Relaxed structures: P-3m1 Hf2N2S(0001) on P63mc InN(0001)B

4 cells of Hf2N2S(0001) on 4 of InN(0001)B, with [2-1-10] along [11-20]; the film is strained by −0.9% and −0.9% in the plane and +0.7% along its normal. The learned potential PET-MAD placed the film on the substrate, for up to three pairs of terminations. DFT then relaxed up to 6 Å on each side of the interface, with the rest of the substrate held and the rest of the film rigid, and the same atoms of each slab alone.

The interface (32 Hf, 32 In, 64 N and 16 S atoms), relaxed in r2SCAN+rVV10:
144
Lattice="7.0808 0 0 3.5404 6.1322 0 0 0 61.44" pbc="T T F"
N 1.773 3.069 6.836
In 3.386 2.135 7.988
In 7.241 2.138 7.987
In 8.854 4.931 7.986
N 5.313 1.023 8.464
In 5.312 5.112 8.623
N 1.772 1.009 8.937
N 3.554 4.098 8.937
N 7.07 4.101 8.935
In 5.312 1.023 10.788
In 1.77 1.05 11.087
In 3.516 4.074 11.086
In 7.105 4.076 11.085
N 3.585 2.019 11.674
N 7.036 2.022 11.675
N 5.311 5.111 11.697
N 8.85 5.161 11.675
In 3.54 2.044 13.852
In 7.081 2.044 13.852
In 5.311 5.11 13.852
In 8.851 5.11 13.852
N 1.77 1.022 14.546
N 5.311 1.022 14.546
N 3.54 4.088 14.546
N 7.081 4.088 14.546
In 1.77 1.022 16.713
In 5.311 1.022 16.713
In 3.54 4.088 16.713
In 7.081 4.088 16.713
N 3.54 2.044 17.408
N 7.081 2.044 17.408
N 5.311 5.11 17.408
N 8.851 5.11 17.408
In 3.54 2.044 19.575
In 7.081 2.044 19.575
In 5.311 5.11 19.575
In 8.851 5.11 19.575
N 1.77 1.022 20.269
N 5.311 1.022 20.269
N 3.54 4.088 20.269
N 7.081 4.088 20.269
In 1.77 1.022 22.436
In 5.311 1.022 22.436
In 3.54 4.088 22.436
In 7.081 4.088 22.436
N 3.54 2.044 23.131
N 7.081 2.044 23.131
N 5.311 5.11 23.131
N 8.851 5.11 23.131
In 3.538 2.042 25.303
In 7.082 2.042 25.303
In 5.31 5.11 25.303
In 8.85 5.109 25.265
N 1.77 1.02 25.895
N 5.31 0.991 26.002
N 3.514 4.101 26.002
N 7.106 4.101 26.002
In 1.769 1.019 28.07
In 5.309 1.071 28.172
In 3.584 4.059 28.172
In 7.035 4.059 28.172
N 3.519 2.029 28.666
N 7.1 2.029 28.666
N 5.309 5.131 28.666
N 5.309 0.868 30.45
N 3.409 4.16 30.45
N 7.209 4.159 30.451
N 1.769 1.018 30.638
Hf 3.522 2.03 30.854
Hf 7.096 2.03 30.854
Hf 5.309 5.126 30.854
Hf 8.849 5.106 31.252
S 5.309 3.061 32.736
S 0.017 0.006 32.927
S 3.519 0.006 32.926
S 1.768 3.039 32.926
Hf 1.768 1.017 34.785
Hf 5.309 1.01 34.782
Hf 3.533 4.086 34.782
Hf 7.085 4.086 34.782
N 3.549 2.045 35.236
N 7.069 2.045 35.236
N 5.309 5.093 35.236
N 8.849 5.105 35.251
N 1.768 1.017 36.963
N 5.309 1.017 36.963
N 3.538 4.083 36.963
N 7.079 4.083 36.963
Hf 3.538 2.039 37.42
Hf 7.079 2.039 37.42
Hf 5.309 5.105 37.42
Hf 8.849 5.105 37.42
S 1.768 3.061 39.32
S 5.309 3.061 39.32
S 3.538 6.127 39.32
S 7.079 6.127 39.32
Hf 1.768 1.016 41.219
Hf 5.309 1.016 41.219
Hf 3.538 4.083 41.219
Hf 7.079 4.083 41.219
N 3.538 2.038 41.676
N 7.079 2.038 41.676
N 5.309 5.105 41.676
N 8.849 5.105 41.676
N 1.768 1.017 43.4
N 5.309 1.017 43.4
N 3.538 4.083 43.4
N 7.079 4.083 43.4
Hf 3.538 2.039 43.856
Hf 7.079 2.039 43.856
Hf 5.309 5.105 43.856
Hf 8.849 5.105 43.856
S 1.768 3.061 45.756
S 5.309 3.061 45.756
S 3.538 6.127 45.756
S 7.079 6.127 45.756
Hf 1.768 1.016 47.656
Hf 5.309 1.016 47.656
Hf 3.538 4.083 47.656
Hf 7.079 4.083 47.656
N 3.538 2.038 48.113
N 7.079 2.038 48.113
N 5.309 5.105 48.113
N 8.849 5.105 48.113
N 1.768 1.017 49.836
N 5.309 1.017 49.836
N 3.538 4.083 49.836
N 7.079 4.083 49.836
Hf 3.537 2.038 50.298
Hf 7.077 2.038 50.298
Hf 5.307 5.104 50.298
Hf 8.847 5.104 50.298
S 1.771 3.065 52.192
S 5.312 3.065 52.192
S 3.542 6.131 52.192
S 7.082 6.131 52.192
Hf 1.768 1.017 54.089
Hf 5.308 1.017 54.089
Hf 3.538 4.083 54.089
Hf 7.078 4.083 54.089
N 3.538 2.04 54.638
N 7.079 2.04 54.638
N 5.309 5.106 54.638
N 8.849 5.106 54.638

The strained slab of P-3m1 Hf2N2S(0001) alone (32 Hf, 32 N and 16 S atoms), relaxed in r2SCAN+rVV10:
80
Lattice="7.0808 0 0 3.5404 6.1322 0 0 0 38.4" pbc="T T F"
N 1.766 1.013 7.108
N 5.306 1.013 7.108
N 3.536 4.079 7.108
N 7.076 4.079 7.108
Hf 3.536 2.035 7.649
Hf 7.076 2.035 7.649
Hf 5.306 5.101 7.649
Hf 8.847 5.102 7.649
S 1.766 3.055 9.536
S 5.306 3.055 9.536
S 3.536 6.121 9.536
S 7.076 6.121 9.536
Hf 1.765 1.011 11.442
Hf 5.306 1.011 11.442
Hf 3.536 4.077 11.442
Hf 7.076 4.077 11.442
N 3.535 2.033 11.895
N 7.076 2.033 11.895
N 5.306 5.099 11.895
N 8.846 5.099 11.895
N 1.765 1.011 13.619
N 5.306 1.011 13.619
N 3.535 4.077 13.619
N 7.076 4.077 13.619
Hf 3.535 2.033 14.075
Hf 7.076 2.033 14.075
Hf 5.306 5.099 14.075
Hf 8.846 5.099 14.075
S 1.765 3.055 15.975
S 5.306 3.055 15.975
S 3.536 6.121 15.975
S 7.076 6.121 15.975
Hf 1.765 1.011 17.875
Hf 5.306 1.011 17.875
Hf 3.536 4.077 17.875
Hf 7.076 4.077 17.875
N 3.536 2.033 18.332
N 7.076 2.033 18.332
N 5.306 5.099 18.332
N 8.846 5.099 18.332
N 1.765 1.011 20.055
N 5.306 1.011 20.055
N 3.535 4.077 20.055
N 7.076 4.077 20.055
Hf 3.535 2.033 20.512
Hf 7.076 2.033 20.512
Hf 5.306 5.099 20.512
Hf 8.846 5.099 20.512
S 1.765 3.055 22.412
S 5.306 3.055 22.412
S 3.536 6.121 22.412
S 7.076 6.121 22.412
Hf 1.765 1.011 24.312
Hf 5.306 1.011 24.312
Hf 3.536 4.077 24.312
Hf 7.076 4.077 24.312
N 3.536 2.033 24.769
N 7.076 2.033 24.769
N 5.306 5.099 24.769
N 8.846 5.099 24.769
N 1.765 1.011 26.492
N 5.306 1.011 26.492
N 3.535 4.077 26.492
N 7.076 4.077 26.492
Hf 3.534 2.033 26.953
Hf 7.074 2.033 26.953
Hf 5.304 5.099 26.953
Hf 8.844 5.099 26.953
S 1.768 3.059 28.847
S 5.309 3.059 28.847
S 3.539 6.125 28.847
S 7.079 6.125 28.847
Hf 1.765 1.012 30.745
Hf 5.305 1.012 30.745
Hf 3.535 4.078 30.745
Hf 7.075 4.078 30.745
N 3.535 2.034 31.294
N 7.076 2.034 31.294
N 5.306 5.101 31.294
N 8.846 5.101 31.294

The interface (32 Hf, 32 In, 64 N and 16 S atoms), relaxed in r2SCAN+rVV10:
144
Lattice="7.0808 0 0 3.5404 6.1322 0 0 0 60.48" pbc="T T F"
In 1.82 0.994 6.591
In 5.258 0.995 6.594
In 7.084 4.152 6.593
N 7.08 2.046 6.912
N 3.538 2.089 6.91
N 5.274 5.089 6.907
N 8.891 5.092 6.908
In 3.54 2.089 9.066
In 5.272 5.088 9.065
In 8.889 5.09 9.065
In 7.081 2.046 9.193
N 1.778 1.018 9.769
N 5.302 1.019 9.769
N 3.539 4.089 9.815
N 7.082 4.099 9.769
In 1.77 1.022 11.947
In 5.311 1.022 11.947
In 3.54 4.088 11.947
In 7.081 4.088 11.947
N 3.54 2.044 12.642
N 7.081 2.044 12.642
N 5.311 5.11 12.642
N 8.851 5.11 12.642
In 3.54 2.044 14.809
In 7.081 2.044 14.809
In 5.311 5.11 14.809
In 8.851 5.11 14.809
N 1.77 1.022 15.503
N 5.311 1.022 15.503
N 3.54 4.088 15.503
N 7.081 4.088 15.503
In 1.77 1.022 17.671
In 5.311 1.022 17.671
In 3.54 4.088 17.671
In 7.081 4.088 17.671
N 3.54 2.044 18.365
N 7.081 2.044 18.365
N 5.311 5.11 18.365
N 8.851 5.11 18.365
In 3.54 2.044 20.532
In 7.081 2.044 20.532
In 5.311 5.11 20.532
In 8.851 5.11 20.532
N 1.77 1.022 21.226
N 5.311 1.022 21.226
N 3.54 4.088 21.226
N 7.081 4.088 21.226
In 7.078 4.088 23.324
In 1.81 1.047 23.41
In 5.265 1.047 23.41
In 3.537 4.039 23.41
N 7.078 2.064 24.017
N 5.324 5.101 24.017
N 8.831 5.101 24.017
N 3.537 2.044 24.274
In 7.075 2.115 26.139
In 5.365 5.076 26.139
In 8.784 5.076 26.139
In 3.535 2.045 26.607
N 1.649 0.957 26.934
N 5.42 0.956 26.934
N 3.534 4.222 26.934
N 7.074 4.089 27.132
In 7.075 0.001 28.179
Hf 7.072 4.089 29.175
N 7.072 1.954 29.63
N 5.223 5.157 29.63
N 8.92 5.157 29.63
N 3.531 2.045 29.744
Hf 1.813 1.054 30.392
Hf 5.249 1.053 30.391
Hf 3.531 4.029 30.392
S 7.07 0.001 32.137
S 3.53 0.025 32.169
S 1.78 3.056 32.169
S 5.279 3.055 32.17
Hf 3.529 2.046 34.033
Hf 7.069 2.05 34.07
Hf 5.303 5.109 34.07
Hf 8.836 5.109 34.07
N 1.749 1.018 34.515
N 5.309 1.018 34.515
N 3.529 4.101 34.515
N 7.069 4.09 34.521
N 3.528 2.046 36.24
N 7.069 2.046 36.24
N 5.299 5.112 36.24
N 8.839 5.112 36.24
Hf 1.758 1.024 36.696
Hf 5.299 1.024 36.696
Hf 3.528 4.09 36.696
Hf 7.069 4.09 36.696
S 3.528 0.002 38.596
S 7.069 0.002 38.596
S 5.299 3.068 38.596
S 8.839 3.068 38.596
Hf 3.528 2.046 40.496
Hf 7.069 2.046 40.496
Hf 5.299 5.112 40.496
Hf 8.839 5.112 40.496
N 1.758 1.024 40.953
N 5.299 1.024 40.953
N 3.528 4.09 40.953
N 7.069 4.09 40.953
N 3.528 2.046 42.676
N 7.069 2.046 42.676
N 5.299 5.112 42.676
N 8.839 5.112 42.676
Hf 1.758 1.024 43.133
Hf 5.299 1.024 43.133
Hf 3.528 4.09 43.133
Hf 7.069 4.09 43.133
S 3.528 0.002 45.033
S 7.069 0.002 45.033
S 5.299 3.068 45.033
S 8.839 3.068 45.033
Hf 3.528 2.046 46.933
Hf 7.069 2.046 46.933
Hf 5.299 5.112 46.933
Hf 8.839 5.112 46.933
N 1.758 1.024 47.39
N 5.299 1.024 47.39
N 3.528 4.09 47.39
N 7.069 4.09 47.39
N 3.528 2.046 49.113
N 7.069 2.046 49.113
N 5.299 5.112 49.113
N 8.839 5.112 49.113
Hf 1.756 1.024 49.574
Hf 5.297 1.024 49.574
Hf 3.526 4.09 49.574
Hf 7.067 4.09 49.574
S 5.302 3.064 51.468
S 8.842 3.064 51.468
S 7.072 6.13 51.468
S 10.612 6.13 51.468
Hf 3.528 2.045 53.366
Hf 7.068 2.045 53.366
Hf 5.298 5.111 53.366
Hf 8.839 5.111 53.366
N 1.758 1.022 53.915
N 5.298 1.022 53.915
N 3.528 4.088 53.915
N 7.069 4.088 53.915
